Relaxed structures from a DFT study of N at the asymmetric 70° grain boundary (10 -6 -4 1)/(8 -6 -2 -9) in hcp Ru

They can include metastable forms and reference structures, such as a clean host or a free molecule. Learned potentials proposed many of the starting structures, and made any amorphous part.

The guest in the perfect crystal (NRu143), relaxed in r2SCAN:
144
Lattice="13.1043 0 0 -6.1207 12.337 0 0.8628 6.8929 12.0208" pbc="T T T"
Ru 0.625 2.229 0.111
Ru -2.433 8.4 0.112
Ru 0.494 6.011 0.225
Ru -2.573 12.182 0.228
Ru 4.811 4.308 0.449
Ru 1.747 10.48 0.45
Ru 7.733 1.918 0.563
Ru 4.678 8.087 0.556
Ru 8.994 6.384 0.781
Ru 5.931 12.559 0.783
Ru -1.191 3.989 0.883
Ru -4.246 10.165 0.889
Ru 3.127 2.296 1.135
Ru 0.069 8.466 1.109
Ru 3.005 6.072 1.225
Ru -0.063 12.238 1.226
Ru 7.318 4.368 1.445
Ru 4.26 10.541 1.45
Ru 10.242 1.98 1.552
Ru 7.19 8.15 1.557
Ru -1.59 6.425 1.801
Ru -4.669 12.63 1.803
Ru 1.309 4.051 1.878
Ru -1.739 10.233 1.898
Ru 5.644 2.354 2.119
Ru 2.586 8.527 2.114
Ru 5.514 6.127 2.226
Ru 2.451 12.299 2.227
Ru 9.828 4.43 2.449
Ru 6.771 10.599 2.451
Ru 12.749 2.016 2.555
Ru 9.703 8.205 2.561
Ru 0.918 6.506 2.787
Ru -2.161 12.69 2.796
Ru 3.849 4.13 2.895
Ru 0.776 10.284 2.895
Ru 8.181 2.408 3.121
Ru 5.1 8.581 3.117
Ru 8.021 6.195 3.226
Ru 4.965 12.365 3.234
Ru -0.777 4.499 3.438
Ru -3.822 10.657 3.45
Ru 2.074 2.093 3.601
Ru -0.893 8.269 3.564
Ru 3.446 6.597 3.777
Ru 0.362 12.738 3.783
Ru 6.356 4.172 3.896
Ru 3.289 10.344 3.895
Ru 10.671 2.472 4.121
Ru 7.609 8.646 4.119
Ru 10.524 6.254 4.233
Ru 7.461 12.41 4.21
Ru 1.761 4.601 4.424
Ru -1.312 10.72 4.454
Ru 1.619 8.331 4.565
Ru -1.427 14.498 4.571
Ru 5.934 6.626 4.788
Ru 2.869 12.793 4.786
Ru 8.857 4.238 4.896
Ru 5.802 10.4 4.9
Ru 10.121 8.705 5.122
N 1.007 2.995 5.198
Ru -0.08 6.318 5.229
Ru -3.129 12.461 5.234
Ru 4.289 4.626 5.459
Ru 1.202 10.776 5.458
Ru 4.125 8.392 5.572
Ru 1.066 14.558 5.563
Ru 8.446 6.688 5.789
Ru 5.387 12.858 5.787
Ru 11.355 4.29 5.916
Ru 8.306 10.455 5.896
Ru -0.472 8.764 6.121
Ru 2.466 6.385 6.23
Ru -0.604 12.542 6.232
Ru -3.49 14.908 6.158
Ru 6.772 4.67 6.458
Ru 3.724 10.856 6.452
Ru 6.636 8.449 6.569
Ru 3.59 14.614 6.561
Ru 0.725 4.287 6.85
Ru 10.956 6.746 6.794
Ru 7.892 12.896 6.802
Ru -2.279 10.526 6.899
Ru 2.035 8.824 7.127
Ru -0.988 14.998 7.145
Ru 4.966 6.438 7.241
Ru 1.903 12.599 7.237
Ru 9.289 4.733 7.457
Ru 6.22 10.899 7.461
Ru 9.151 8.515 7.571
Ru 6.065 14.684 7.576
Ru 0.369 6.788 7.781
Ru -2.693 12.98 7.791
Ru 0.229 10.583 7.901
Ru -2.813 16.752 7.906
Ru 4.544 8.882 8.133
Ru 1.492 15.053 8.123
Ru 7.477 6.493 8.24
Ru 4.412 12.657 8.241
Ru 8.725 10.98 8.442
Ru 5.683 17.115 8.44
Ru 11.663 8.56 8.565
Ru 8.585 14.726 8.586
Ru 2.876 6.867 8.794
Ru -0.184 13.033 8.799
Ru 2.738 10.647 8.904
Ru -0.319 16.82 8.91
Ru 7.056 8.944 9.13
Ru 4.003 15.109 9.131
Ru 9.986 6.551 9.24
Ru 6.916 12.718 9.247
Ru -4.919 17.18 9.44
Ru -1.86 11.013 9.465
Ru 1.066 8.627 9.571
Ru -1.991 14.798 9.574
Ru 5.384 6.929 9.794
Ru 2.325 13.098 9.795
Ru 5.248 10.702 9.911
Ru 2.199 16.871 9.9
Ru 9.571 9.003 10.13
Ru 6.512 15.175 10.134
Ru 12.498 6.609 10.235
Ru 9.439 12.784 10.24
Ru 0.649 11.079 10.464
Ru -2.411 17.255 10.471
Ru 3.573 8.69 10.586
Ru 0.517 14.862 10.576
Ru 7.894 6.994 10.8
Ru 4.834 13.157 10.798
Ru 7.763 10.767 10.904
Ru 4.702 16.938 10.907
Ru 12.075 9.066 11.132
Ru 9.024 15.23 11.129
Ru 1.901 6.67 11.243
Ru -1.154 12.842 11.246
Ru 3.157 11.142 11.468
Ru 0.103 17.309 11.466
Ru 6.084 8.752 11.579
Ru 3.025 14.919 11.578
Ru 10.409 7.044 11.792
Ru 7.349 13.216 11.803
Ru 10.269 10.825 11.908
Ru 7.213 17 11.908
